Relaxed structures from a DFT study of these cases:
- HfCl4 adsorbed on a full inhibitor layer of butanethiol (bound by BuSH + OH* → C4H9S* + H2O; 3.1 per nm²) on amorphous Ta2O5 with 4.7 OH per nm²
- the reaction O-H* + HfCl4 → O-HfCl3* + HCl at a full inhibitor layer of butanethiol (bound by BuSH + OH* → C4H9S* + H2O; 3.1 per nm²) on amorphous Ta2O5 with 4.7 OH per nm²
- the reaction [C4H9S]* + HfCl4 → Cl* + [C4H9S]HfCl3 at a full inhibitor layer of butanethiol (bound by BuSH + OH* → C4H9S* + H2O; 3.1 per nm²) on amorphous Ta2O5 with 4.7 OH per nm²
- HfCl4 adsorbed on a full inhibitor layer of butanethiol (bound by BuSH + OH* → C4H9S* + H2O; 3.1 per nm²), less one molecule per cell, on amorphous Ta2O5 with 4.7 OH per nm²
- the reaction O-H* + HfCl4 → O-HfCl3* + HCl at a full inhibitor layer of butanethiol (bound by BuSH + OH* → C4H9S* + H2O; 3.1 per nm²), less one molecule per cell, on amorphous Ta2O5 with 4.7 OH per nm²
- the reaction [C4H9S]* + HfCl4 → Cl* + [C4H9S]HfCl3* at a full inhibitor layer of butanethiol (bound by BuSH + OH* → C4H9S* + H2O; 3.1 per nm²), less one molecule per cell, on amorphous Ta2O5 with 4.7 OH per nm²

They can include metastable forms and reference structures, such as a clean host or a free molecule. Learned potentials proposed many of the starting structures, and made any amorphous part.

A slab (C16Cl4H44HfO62S4Ta24), relaxed in r2SCAN+rVV10 with the first 49 atoms held:
155
Lattice="11.1278 0 0 -0.443 11.4116 0 0 0 32.5" pbc="T T F"
H 3.724 9.519 6
H 2.882 7.387 6.176
O 2.842 9.295 6.318
O 2.924 6.495 6.567
H 0.595 9.244 6.573
H 1.854 0.684 7.546
O 0.745 9.534 7.479
H 6.773 5.905 7.679
O 9.882 7.999 7.74
O 7.698 6.181 7.752
O 4.599 10.291 7.785
O 2.536 0.328 8.125
O 4.84 5.154 8.054
Ta 2.679 9.712 8.248
Ta 3.183 6.081 8.387
O 7.596 0.341 8.471
O 9.711 10.951 8.577
H 5.228 4.593 8.747
O 1.61 5.16 8.701
O 10.525 2.332 8.774
O 10.202 5.142 8.752
Ta 9.133 6.652 8.841
O 3.209 7.957 8.753
Ta 5.841 0.005 9.033
O 1.934 2.64 8.963
Ta 10.502 9.309 9.037
O 4.866 1.625 9.154
Ta 9.224 1.087 9.33
Ta 0.371 3.85 9.551
O 7.918 2.576 9.663
O 1.227 9.525 9.707
Ta 3.028 1.444 9.814
O 8.508 8.423 9.819
O 3.427 10.754 9.916
O -0.254 7.551 10.129
O 3.652 5.793 10.381
O 8.093 5.995 10.474
O 5.946 4.169 10.618
O 5.814 10.594 10.649
Ta 7.89 4.029 10.814
O 9.86 3.814 10.904
O 9.649 0.663 11.041
O 5.704 8.032 10.97
O 10.435 9.963 11.014
O 1.763 1.004 11.234
O 3.557 2.826 11.165
O 1.224 3.877 11.188
Ta 7.494 7.897 11.373
O 2.809 8.551 11.393
Ta 4.318 4.615 11.556
Ta 0.806 8.417 11.569
Ta 4.35 9.54 11.56
Ta -0.221 11.4 12.219
O 1.31 6.818 12.525
O 7.66 9.388 12.521
O -0.066 2.026 12.554
O 7.994 3.506 12.589
O 3.701 11.114 12.569
Ta 1.945 2.702 12.71
O 10.221 8.069 12.724
O 1.019 9.986 12.701
O 5.346 5.569 12.87
Ta 10.003 3.563 13.007
O 2.918 4.577 12.952
O 9.959 5.403 12.994
O 7.701 6.802 12.995
O 4.903 8.923 13.27
O 3.541 2.213 13.662
O 9.741 10.95 13.669
O 1.559 0.857 13.771
O 0.78 3.914 13.84
Ta 3.376 0.315 14.143
Ta 1.715 5.76 14.105
Ta 9.647 6.992 14.09
Ta 8.198 10.125 14.223
O 7.54 0.287 14.254
Ta 6.494 5.911 14.308
O 3.09 7.072 14.497
O 9.389 3.142 14.791
O 3.015 9.927 14.902
O 0.124 6.58 14.953
O 8.663 8.426 14.988
Ta 4.187 8.478 14.987
O 8.327 5.654 15.15
O 4.965 0.753 15.244
O 6.284 4.22 15.153
O 5.683 7.132 15.372
O 6.068 9.702 15.493
Ta 6.626 0.439 15.927
Ta 7.992 3.788 15.886
H 1.263 2.853 16.249
S 2.49 4.938 16.252
H 6.377 9.196 16.258
O 7.285 2.128 16.454
H 0.229 4.223 16.674
S 8.568 10.978 16.657
C 1.209 3.766 16.846
Cl 2.66 0.355 17.019
H 10.254 8.535 17.043
S 3.676 8.547 17.441
H 4.736 6.416 17.526
H 7.855 8.8 17.479
O 5.516 11.264 17.731
C 8.55 9.573 17.827
S 8.422 4.627 18.028
C 9.934 8.967 17.996
H 0.139 6.518 18.076
H 10.656 9.749 18.245
H 0.476 1.527 18.303
C 1.41 3.468 18.321
C 4.572 7.179 18.287
H 6.156 10.944 18.386
H 2.421 3.08 18.479
H 5.534 7.568 18.626
H 10.51 2.851 18.663
H 8.183 9.959 18.783
H 8.239 2.398 18.942
C 0.39 2.468 18.856
H 1.337 4.401 18.888
H 9.038 7.258 18.95
Hf 3.614 10.866 18.869
C 0.046 7.03 19.038
H 6.712 3.288 19.08
H 2.796 6.278 19.054
C 9.922 7.891 19.079
C 7.793 3.354 19.213
H 0.939 7.641 19.174
H 4.618 4.643 19.344
C 3.764 6.613 19.435
Cl 4.381 1.595 19.821
H 0.032 6.271 19.824
C 4.482 5.436 20.089
H 9.823 8.369 20.06
Cl 1.774 10.174 20.143
H 3.571 7.392 20.179
C 0.576 2.21 20.346
Cl 5.263 9.788 20.269
H 5.485 5.748 20.406
H 7.409 0.989 20.611
H 1.583 1.844 20.555
C 8.152 3.769 20.63
H 10.998 1.464 20.715
H 9.238 3.714 20.757
H 7.865 4.813 20.785
H 0.433 3.127 20.925
H 2.71 4.564 20.974
C 3.704 4.899 21.282
H 8.852 1.235 21.608
C 7.775 1.408 21.551
H 6.368 3.033 21.574
C 7.449 2.891 21.667
H 4.206 4.05 21.745
H 3.577 5.675 22.041
H 7.299 0.839 22.351
H 7.726 3.253 22.661

A slab (C16Cl4H44HfO62S4Ta24), relaxed in r2SCAN+rVV10 with the first 49 atoms held:
155
Lattice="11.1278 0 0 -0.443 11.4116 0 0 0 32.5" pbc="T T F"
H 3.724 9.519 6
H 2.882 7.387 6.176
O 2.842 9.295 6.318
O 2.924 6.495 6.567
H 0.595 9.244 6.573
H 1.854 0.684 7.546
O 0.745 9.534 7.479
H 6.773 5.905 7.679
O 9.882 7.999 7.74
O 7.698 6.181 7.752
O 4.599 10.291 7.785
O 2.536 0.328 8.125
O 4.84 5.154 8.054
Ta 2.679 9.712 8.248
Ta 3.183 6.081 8.387
O 7.596 0.341 8.471
O 9.711 10.951 8.577
H 5.228 4.593 8.747
O 1.61 5.16 8.701
O 10.525 2.332 8.774
O 10.202 5.142 8.752
Ta 9.133 6.652 8.841
O 3.209 7.957 8.753
Ta 5.841 0.005 9.033
O 1.934 2.64 8.963
Ta 10.502 9.309 9.037
O 4.866 1.625 9.154
Ta 9.224 1.087 9.33
Ta 0.371 3.85 9.551
O 7.918 2.576 9.663
O 1.227 9.525 9.707
Ta 3.028 1.444 9.814
O 8.508 8.423 9.819
O 3.427 10.754 9.916
O -0.254 7.551 10.129
O 3.652 5.793 10.381
O 8.093 5.995 10.474
O 5.946 4.169 10.618
O 5.814 10.594 10.649
Ta 7.89 4.029 10.814
O 9.86 3.814 10.904
O 9.649 0.663 11.041
O 5.704 8.032 10.97
O 10.435 9.963 11.014
O 1.763 1.004 11.234
O 3.557 2.826 11.165
O 1.224 3.877 11.188
Ta 7.494 7.897 11.373
O 2.809 8.551 11.393
Ta 4.319 4.615 11.556
Ta 0.807 8.417 11.569
Ta 4.348 9.543 11.563
Ta -0.22 11.399 12.218
O 1.31 6.818 12.525
O 7.662 9.388 12.521
O -0.067 2.026 12.552
O 7.994 3.507 12.589
O 3.695 11.109 12.576
Ta 1.946 2.7 12.709
O 10.222 8.07 12.724
O 1.02 9.985 12.701
O 5.346 5.57 12.87
Ta 10.004 3.563 13.006
O 2.92 4.576 12.953
O 9.961 5.403 12.992
O 7.702 6.802 12.995
O 4.907 8.921 13.27
O 3.539 2.21 13.663
O 9.746 10.948 13.671
O 1.556 0.857 13.769
O 0.781 3.913 13.839
Ta 1.717 5.759 14.104
Ta 9.649 6.991 14.089
Ta 3.37 0.314 14.153
O 7.548 0.286 14.248
Ta 8.203 10.122 14.222
Ta 6.495 5.911 14.308
O 3.095 7.068 14.495
O 9.392 3.141 14.791
O 3.017 9.92 14.9
O 0.126 6.579 14.952
O 8.665 8.423 14.989
Ta 4.191 8.475 14.986
O 6.286 4.218 15.15
O 8.329 5.653 15.149
O 4.974 0.753 15.232
O 5.685 7.129 15.377
O 6.069 9.702 15.492
Ta 6.632 0.439 15.918
Ta 7.994 3.788 15.884
H 1.248 2.865 16.258
S 2.491 4.941 16.253
H 6.379 9.199 16.259
O 7.292 2.127 16.451
H 0.224 4.245 16.675
S 8.565 10.972 16.659
C 1.199 3.782 16.85
Cl 2.644 0.384 16.965
H 10.239 8.521 17.055
S 3.67 8.556 17.441
H 7.841 8.796 17.481
H 4.755 6.44 17.56
O 5.504 11.274 17.721
C 8.537 9.568 17.83
S 8.417 4.63 18.027
C 9.919 8.96 18.005
H 0.121 6.51 18.104
H 10.643 9.743 18.248
H 0.485 1.541 18.33
C 1.399 3.492 18.327
C 4.568 7.205 18.313
H 6.137 10.962 18.387
H 2.412 3.113 18.489
H 10.503 2.859 18.66
H 5.518 7.608 18.667
H 8.167 9.957 18.784
Hf 3.595 10.894 18.838
C 0.384 2.489 18.868
H 1.318 4.429 18.888
H 8.258 2.404 18.951
H 6.711 3.263 19.05
H 2.799 6.266 19.05
H 9.022 7.259 18.973
C 0.031 7.031 19.063
C 9.907 7.893 19.096
C 7.786 3.352 19.206
H 0.925 7.643 19.19
H 4.705 4.712 19.405
C 3.746 6.635 19.452
Cl 4.352 1.631 19.772
H 0.018 6.28 19.856
C 4.484 5.492 20.143
H 9.809 8.379 20.073
Cl 1.737 10.22 20.095
H 3.511 7.42 20.177
Cl 5.228 9.839 20.268
C 0.558 2.257 20.363
H 5.449 5.856 20.518
H 7.428 0.992 20.613
H 1.564 1.897 20.588
C 8.106 3.784 20.627
H 10.978 1.515 20.738
H 9.19 3.751 20.78
H 7.795 4.823 20.767
H 0.406 3.183 20.925
H 2.729 4.487 20.916
C 3.67 4.9 21.286
H 6.314 3.02 21.533
C 7.752 1.424 21.562
H 8.83 1.272 21.657
C 7.394 2.901 21.655
H 4.207 4.092 21.786
H 3.432 5.66 22.033
H 7.26 0.852 22.348
H 7.639 3.277 22.652

A slab (C16H44O62S4Ta24), relaxed in r2SCAN+rVV10 with the first 49 atoms held:
150
Lattice="11.1278 0 0 -0.443 11.4116 0 0 0 30" pbc="T T F"
H 3.724 9.519 6
H 2.882 7.387 6.176
O 2.842 9.295 6.318
O 2.924 6.495 6.567
H 0.595 9.244 6.573
H 1.854 0.684 7.546
O 0.745 9.534 7.479
H 6.773 5.905 7.679
O 9.882 7.999 7.74
O 7.698 6.181 7.752
O 4.599 10.291 7.785
O 2.536 0.328 8.125
O 4.84 5.154 8.054
Ta 2.679 9.712 8.248
Ta 3.183 6.081 8.387
O 7.596 0.341 8.471
O 9.711 10.951 8.577
H 5.228 4.593 8.747
O 1.61 5.16 8.701
O 10.525 2.332 8.774
O 10.202 5.142 8.752
Ta 9.133 6.652 8.841
O 3.209 7.957 8.753
Ta 5.841 0.005 9.033
O 1.934 2.64 8.963
Ta 10.502 9.309 9.037
O 4.866 1.625 9.154
Ta 9.224 1.087 9.33
Ta 0.371 3.85 9.551
O 7.918 2.576 9.663
O 1.227 9.525 9.707
Ta 3.028 1.444 9.814
O 8.508 8.423 9.819
O 3.427 10.754 9.916
O -0.254 7.551 10.129
O 3.652 5.793 10.381
O 8.093 5.995 10.474
O 5.946 4.169 10.618
O 5.814 10.594 10.649
Ta 7.89 4.029 10.814
O 9.86 3.814 10.904
O 9.649 0.663 11.041
O 5.704 8.032 10.97
O 10.435 9.963 11.014
O 1.763 1.004 11.234
O 3.557 2.826 11.165
O 1.224 3.877 11.188
Ta 7.494 7.897 11.373
O 2.809 8.551 11.393
Ta 4.315 4.611 11.556
Ta 0.804 8.422 11.565
Ta 4.366 9.515 11.565
Ta -0.224 11.393 12.235
O 1.313 6.812 12.514
O 7.639 9.389 12.509
O 3.78 11.157 12.533
O -0.041 2.024 12.577
O 7.995 3.509 12.587
Ta 1.95 2.717 12.705
O 10.219 8.056 12.707
O 1.01 9.977 12.719
O 2.906 4.607 12.941
O 5.361 5.531 12.876
Ta 10.007 3.571 12.99
O 9.948 5.402 13.025
O 7.704 6.799 12.997
O 4.834 8.938 13.301
O 9.674 10.993 13.63
O 3.576 2.273 13.651
O 1.631 0.861 13.781
O 0.78 3.929 13.839
Ta 3.486 0.375 14.088
Ta 1.697 5.788 14.105
Ta 9.623 7.027 14.099
Ta 8.111 10.184 14.219
O 7.419 0.289 14.287
Ta 6.496 5.903 14.313
O 2.976 7.163 14.601
O 9.368 3.096 14.763
O 0.114 6.616 14.949
O 8.648 8.469 14.965
Ta 4.136 8.534 15.066
O 3.028 10.062 15.053
O 6.3 4.246 15.228
O 8.331 5.668 15.186
O 5.649 7.167 15.28
O 4.894 0.824 15.376
O 6.114 9.723 15.496
H 1.53 2.758 15.736
Ta 8.039 3.776 15.892
Ta 6.59 0.444 16.074
S 2.553 4.901 16.221
H 6.384 9.178 16.25
O 7.285 2.153 16.521
C 1.707 3.334 16.644
S 8.636 11.062 16.595
H 1.92 0.575 16.894
H 10.508 8.851 16.923
H 0.726 3.584 17.061
H 3.55 2.415 17.256
H 4.83 6.221 17.283
H 8.054 8.836 17.34
S 3.998 8.469 17.528
C 2.524 2.514 17.628
C 8.685 9.638 17.735
C 1.922 1.129 17.844
O 5.63 11.17 17.754
H 0.713 6.926 17.893
C 10.104 9.122 17.904
S 8.819 4.466 18.003
H 5.172 10.324 17.952
H 0.865 1.226 18.12
C 4.863 6.945 18.094
H 9.406 2.142 18.347
H 5.909 7.198 18.293
H -0.384 9.923 18.291
H 9.418 7.174 18.481
H 3.724 0.222 18.62
H 2.591 3.043 18.586
H 8.26 9.975 18.683
H 4.823 4.354 18.838
C 10.149 7.912 18.829
C 2.675 0.332 18.899
C 8.873 2.879 18.949
C 0.399 7.269 18.883
H 1.816 10.743 19.03
H 7.844 2.538 19.069
H 3.145 6.166 19.098
H 1.154 7.975 19.237
C 4.201 6.348 19.321
H 10.024 0.387 19.596
H 0.407 6.404 19.552
C 4.873 5.03 19.7
H 9.828 8.21 19.834
H 2.644 0.843 19.866
H 5.938 5.202 19.893
H 10.579 3.416 20.146
H 4.238 7.051 20.161
C 9.542 3.096 20.296
H 0.272 0.984 20.519
C 10.351 0.688 20.593
H 3.16 4.194 20.731
H 9.032 3.909 20.821
C 4.224 4.372 20.909
C 9.504 1.826 21.149
H 4.688 3.411 21.14
H 9.857 11.218 21.235
H 8.463 1.499 21.253
H 4.306 5.006 21.795
H 9.849 2.076 22.156

A slab (C16Cl3H43HfO62S4Ta24), relaxed in r2SCAN+rVV10 with the first 49 atoms held:
153
Lattice="11.1278 0 0 -0.443 11.4116 0 0 0 32.5" pbc="T T F"
H 3.724 9.519 6
H 2.882 7.387 6.176
O 2.842 9.295 6.318
O 2.924 6.495 6.567
H 0.595 9.244 6.573
H 1.854 0.684 7.546
O 0.745 9.534 7.479
H 6.773 5.905 7.679
O 9.882 7.999 7.74
O 7.698 6.181 7.752
O 4.599 10.291 7.785
O 2.536 0.328 8.125
O 4.84 5.154 8.054
Ta 2.679 9.712 8.248
Ta 3.183 6.081 8.387
O 7.596 0.341 8.471
O 9.711 10.951 8.577
H 5.228 4.593 8.747
O 1.61 5.16 8.701
O 10.525 2.332 8.774
O 10.202 5.142 8.752
Ta 9.133 6.652 8.841
O 3.209 7.957 8.753
Ta 5.841 0.005 9.033
O 1.934 2.64 8.963
Ta 10.502 9.309 9.037
O 4.866 1.625 9.154
Ta 9.224 1.087 9.33
Ta 0.371 3.85 9.551
O 7.918 2.576 9.663
O 1.227 9.525 9.707
Ta 3.028 1.444 9.814
O 8.508 8.423 9.819
O 3.427 10.754 9.916
O -0.254 7.551 10.129
O 3.652 5.793 10.381
O 8.093 5.995 10.474
O 5.946 4.169 10.618
O 5.814 10.594 10.649
Ta 7.89 4.029 10.814
O 9.86 3.814 10.904
O 9.649 0.663 11.041
O 5.704 8.032 10.97
O 10.435 9.963 11.014
O 1.763 1.004 11.234
O 3.557 2.826 11.165
O 1.224 3.877 11.188
Ta 7.494 7.897 11.373
O 2.809 8.551 11.393
Ta 4.317 4.615 11.556
Ta 0.802 8.416 11.57
Ta 4.364 9.516 11.553
Ta -0.224 11.399 12.224
O 1.307 6.815 12.517
O 7.652 9.384 12.512
O 3.759 11.13 12.537
O -0.056 2.027 12.564
O 7.99 3.497 12.586
Ta 1.943 2.714 12.707
O 10.221 8.062 12.724
O 1.017 9.986 12.709
O 5.342 5.578 12.861
Ta 9.995 3.564 13.011
O 2.912 4.589 12.951
O 9.941 5.4 13.009
O 7.697 6.801 12.995
O 4.862 8.922 13.291
O 3.562 2.227 13.635
O 9.696 10.992 13.648
O 1.586 0.858 13.783
O 0.775 3.921 13.839
Ta 3.424 0.332 14.083
Ta 1.7 5.771 14.109
Ta 9.623 7.006 14.096
Ta 8.155 10.164 14.222
O 7.407 0.23 14.267
Ta 6.479 5.918 14.309
O 3.031 7.117 14.537
O 9.373 3.135 14.79
O 0.108 6.582 14.953
O 8.638 8.445 14.967
Ta 4.153 8.509 15.023
O 3.005 9.994 14.989
O 6.262 4.22 15.139
O 8.306 5.657 15.165
O 4.847 0.774 15.364
O 5.635 7.129 15.353
O 6.004 9.685 15.551
Ta 7.963 3.773 15.877
Ta 6.549 0.409 16.023
H 1.32 2.802 16.144
S 2.5 4.913 16.24
H 6.295 9.201 16.338
O 7.248 2.12 16.44
H 0.252 4.13 16.598
S 8.548 10.996 16.624
C 1.239 3.692 16.774
H 10.432 8.809 17.068
H 7.968 8.756 17.337
H 4.901 6.33 17.51
S 3.764 8.437 17.524
Cl 2.001 11.232 17.718
C 8.554 9.572 17.77
O 5.591 11.203 17.755
H 0.291 1.501 17.993
S 8.381 4.578 18.039
C 9.975 9.095 18.022
H 0.6 6.92 18.107
C 1.404 3.327 18.237
C 4.672 7.036 18.307
H 2.393 2.884 18.4
H 10.577 9.92 18.415
H 10.476 2.846 18.601
H 9.293 7.153 18.644
C 0.32 2.35 18.683
H 5.605 7.424 18.722
H 8.068 9.909 18.689
H 1.357 4.234 18.849
Hf 4.055 10.801 18.831
H 8.25 2.307 18.859
H 2.88 6.049 18.917
C 10.007 7.911 18.982
H 6.729 3.183 19.102
C 0.266 7.291 19.08
C 7.814 3.247 19.194
H 4.654 4.408 19.288
C 3.813 6.386 19.375
H 1.003 8.023 19.419
H 0.279 6.454 19.782
Cl 4.452 1.447 20.001
C 4.522 5.204 20.029
H 9.667 8.234 19.972
C 0.536 1.849 20.103
H 3.554 7.123 20.138
H 1.511 1.367 20.199
H 10.899 1.124 20.389
H 5.526 5.509 20.35
H 7.524 0.829 20.476
C 8.227 3.594 20.614
H 9.316 3.53 20.703
Cl 4.612 9.508 20.718
H 0.506 2.67 20.825
H 7.951 4.631 20.829
H 2.745 4.336 20.916
C 3.735 4.68 21.224
C 7.864 1.194 21.448
H 8.937 1.007 21.527
C 7.55 2.674 21.633
H 6.468 2.824 21.576
H 4.238 3.84 21.703
H 3.601 5.467 21.97
H 7.36 0.593 22.206
H 7.856 2.99 22.634

A slab (C16Cl4H44HfO62S4Ta24), relaxed in r2SCAN+rVV10 with the first 49 atoms held:
155
Lattice="11.1278 0 0 -0.443 11.4116 0 0 0 32.5" pbc="T T F"
H 3.724 9.519 6
H 2.882 7.387 6.176
O 2.842 9.295 6.318
O 2.924 6.495 6.567
H 0.595 9.244 6.573
H 1.854 0.684 7.546
O 0.745 9.534 7.479
H 6.773 5.905 7.679
O 9.882 7.999 7.74
O 7.698 6.181 7.752
O 4.599 10.291 7.785
O 2.536 0.328 8.125
O 4.84 5.154 8.054
Ta 2.679 9.712 8.248
Ta 3.183 6.081 8.387
O 7.596 0.341 8.471
O 9.711 10.951 8.577
H 5.228 4.593 8.747
O 1.61 5.16 8.701
O 10.525 2.332 8.774
O 10.202 5.142 8.752
Ta 9.133 6.652 8.841
O 3.209 7.957 8.753
Ta 5.841 0.005 9.033
O 1.934 2.64 8.963
Ta 10.502 9.309 9.037
O 4.866 1.625 9.154
Ta 9.224 1.087 9.33
Ta 0.371 3.85 9.551
O 7.918 2.576 9.663
O 1.227 9.525 9.707
Ta 3.028 1.444 9.814
O 8.508 8.423 9.819
O 3.427 10.754 9.916
O -0.254 7.551 10.129
O 3.652 5.793 10.381
O 8.093 5.995 10.474
O 5.946 4.169 10.618
O 5.814 10.594 10.649
Ta 7.89 4.029 10.814
O 9.86 3.814 10.904
O 9.649 0.663 11.041
O 5.704 8.032 10.97
O 10.435 9.963 11.014
O 1.763 1.004 11.234
O 3.557 2.826 11.165
O 1.224 3.877 11.188
Ta 7.494 7.897 11.373
O 2.809 8.551 11.393
Ta 4.319 4.609 11.56
Ta 0.804 8.416 11.57
Ta 4.365 9.512 11.561
Ta -0.218 11.392 12.229
O 1.338 6.827 12.545
O 7.636 9.393 12.506
O 3.788 11.142 12.535
O -0.048 2.018 12.58
O 7.992 3.497 12.569
Ta 1.945 2.719 12.714
O 10.229 8.059 12.707
O 1.019 9.983 12.709
O 2.893 4.617 12.935
O 5.363 5.5 12.914
Ta 10.006 3.576 12.966
O 9.943 5.408 13.021
O 7.697 6.8 13.004
O 4.825 8.905 13.304
O 3.595 2.266 13.609
O 9.703 10.985 13.65
O 1.636 0.873 13.79
O 0.759 3.921 13.84
Ta 3.492 0.383 14.082
Ta 1.73 5.793 14.134
Ta 9.64 7.023 14.103
Ta 8.13 10.186 14.211
O 7.473 0.308 14.302
Ta 6.51 5.9 14.342
O 9.262 3.126 14.711
O 2.982 7.135 14.712
O 8.646 8.459 14.946
O 0.134 6.624 14.959
O 3.017 10.05 15.02
Ta 4.161 8.551 15.077
O 8.359 5.7 15.219
O 4.922 0.84 15.335
O 6.368 4.241 15.252
O 5.645 7.139 15.344
O 6.064 9.734 15.488
Ta 8.119 3.83 15.99
Ta 6.605 0.497 16.075
S 2.393 4.471 16.09
H 0.539 2.736 16.188
H 6.384 9.233 16.252
O 7.372 2.171 16.544
H 10.305 1.682 16.642
S 8.566 10.93 16.64
H 4.461 5.409 16.848
H 10.495 8.831 16.823
H 2.314 0.961 16.964
C -0.093 2.4 17.009
H 0.441 11.356 17.058
C 3.477 5.282 17.304
H 8.019 8.662 17.279
S 10.103 3.913 17.512
H 3.066 6.27 17.507
S 3.95 8.736 17.536
C 1.526 0.609 17.645
H 0.821 6.906 17.569
C 8.64 9.451 17.71
O 5.55 11.293 17.739
H 5.139 3.203 17.794
H 6.129 7.705 17.811
C 10.074 8.958 17.827
H 4.911 10.54 17.847
H 3.576 2.439 17.854
C 0.714 1.804 18.133
H 9.533 6.899 18.119
Cl 7.314 4.931 18.219
H 10.68 9.72 18.322
C 4.243 3.099 18.414
C 5.264 7.863 18.459
H 2.204 10.366 18.499
H 1.376 2.554 18.575
C 3.595 4.467 18.583
C 0.499 7.129 18.589
C 10.192 7.641 18.588
H 4.885 6.873 18.711
H 8.23 9.741 18.679
C 1.699 11.275 18.818
H 0.044 1.463 18.93
H 2.607 4.364 19.048
H 1.18 7.877 19.002
H 0.601 6.215 19.177
H 2.87 0.487 19.339
H 4.199 5.047 19.294
H 6.065 9.598 19.46
H 0.929 10.999 19.545
H 5.054 1.491 19.633
H 9.834 7.776 19.615
C 5.645 8.622 19.721
Cl 8.328 1.404 19.8
C 4.607 2.479 19.755
Hf 8.874 3.634 19.78
H 7.482 7.525 19.919
H 5.322 3.108 20.292
H 4.744 8.823 20.311
H 3.725 2.382 20.395
C 6.643 7.831 20.554
Cl 10.919 3.84 20.862
H 6.174 6.903 20.892
H 7.687 9.52 21.427
Cl 7.601 4.579 21.496
C 7.166 8.615 21.749
H 7.862 8.017 22.339
H 6.349 8.923 22.405

A slab (C12ClH35O62S3Ta24), relaxed in r2SCAN+rVV10 with the first 49 atoms held:
137
Lattice="11.1278 0 0 -0.443 11.4116 0 0 0 32.5" pbc="T T F"
H 3.724 9.519 6
H 2.882 7.387 6.176
O 2.842 9.295 6.318
O 2.924 6.495 6.567
H 0.595 9.244 6.573
H 1.854 0.684 7.546
O 0.745 9.534 7.479
H 6.773 5.905 7.679
O 9.882 7.999 7.74
O 7.698 6.181 7.752
O 4.599 10.291 7.785
O 2.536 0.328 8.125
O 4.84 5.154 8.054
Ta 2.679 9.712 8.248
Ta 3.183 6.081 8.387
O 7.596 0.341 8.471
O 9.711 10.951 8.577
H 5.228 4.593 8.747
O 1.61 5.16 8.701
O 10.525 2.332 8.774
O 10.202 5.142 8.752
Ta 9.133 6.652 8.841
O 3.209 7.957 8.753
Ta 5.841 0.005 9.033
O 1.934 2.64 8.963
Ta 10.502 9.309 9.037
O 4.866 1.625 9.154
Ta 9.224 1.087 9.33
Ta 0.371 3.85 9.551
O 7.918 2.576 9.663
O 1.227 9.525 9.707
Ta 3.028 1.444 9.814
O 8.508 8.423 9.819
O 3.427 10.754 9.916
O -0.254 7.551 10.129
O 3.652 5.793 10.381
O 8.093 5.995 10.474
O 5.946 4.169 10.618
O 5.814 10.594 10.649
Ta 7.89 4.029 10.814
O 9.86 3.814 10.904
O 9.649 0.663 11.041
O 5.704 8.032 10.97
O 10.435 9.963 11.014
O 1.763 1.004 11.234
O 3.557 2.826 11.165
O 1.224 3.877 11.188
Ta 7.494 7.897 11.373
O 2.809 8.551 11.393
Ta 4.313 4.606 11.557
Ta 0.802 8.417 11.57
Ta 4.367 9.506 11.565
Ta -0.223 11.393 12.229
O 1.33 6.829 12.545
O 7.631 9.393 12.5
O 3.793 11.128 12.547
O -0.05 2.021 12.578
O 7.994 3.505 12.584
Ta 1.946 2.716 12.714
O 10.209 8.06 12.694
O 1.011 9.978 12.716
O 2.902 4.612 12.948
O 5.36 5.501 12.905
Ta 10.008 3.581 12.979
O 9.933 5.413 13.028
O 7.69 6.807 13.002
O 4.811 8.88 13.311
O 3.602 2.249 13.606
O 9.678 10.99 13.621
O 1.633 0.869 13.787
O 0.751 3.935 13.803
Ta 3.485 0.375 14.087
Ta 1.711 5.788 14.138
Ta 9.63 7.041 14.102
Ta 8.109 10.198 14.208
O 7.422 0.302 14.267
Ta 6.506 5.912 14.322
O 2.986 7.091 14.746
O 9.347 3.151 14.78
O 0.125 6.661 14.949
O 8.641 8.479 14.957
O 3.006 10.024 15.027
Ta 4.147 8.534 15.083
O 8.339 5.696 15.192
O 6.35 4.245 15.252
O 5.645 7.138 15.333
O 4.889 0.804 15.374
O 6.1 9.724 15.48
Ta 8.077 3.82 15.947
Ta 6.603 0.479 16.065
S 2.172 4.409 16.108
H 6.413 9.208 16.236
O 7.303 2.181 16.501
S 8.636 11.084 16.563
H 4.297 5.241 16.824
H 10.542 8.938 16.767
C 3.318 5.156 17.306
H 8.096 8.87 17.363
H 2.965 6.161 17.537
H 3.573 2.408 17.57
H 0.781 6.956 17.558
S 4.032 8.666 17.562
H 6.228 7.627 17.652
C 8.756 9.67 17.708
C 10.182 9.144 17.78
O 5.657 11.234 17.753
H 5.056 10.458 17.891
H 5.114 3.132 17.976
Cl 8.807 4.448 18.028
H 9.528 7.155 18.225
H -0.287 9.916 18.192
C 5.364 7.659 18.321
C 4.099 2.96 18.355
H 4.999 6.635 18.401
C 3.415 4.305 18.565
C 0.514 7.233 18.581
C 10.261 7.87 18.613
H 8.401 10.018 18.68
H 2.408 4.15 18.97
H 1.279 7.92 18.951
H 0.547 6.327 19.189
H 3.967 4.872 19.327
H 4.66 1.18 19.461
C 4.154 2.131 19.63
H 7.634 7.127 19.643
H 9.964 8.088 19.646
H 6.167 9.203 19.586
C 5.765 8.189 19.686
H 3.148 1.922 20
C 6.803 7.282 20.339
H 4.88 8.269 20.326
H 4.692 2.662 20.42
H 6.363 6.293 20.508
H 7.817 8.815 21.487
C 7.333 7.849 21.648
H 8.064 7.181 22.105
H 6.524 8.003 22.367
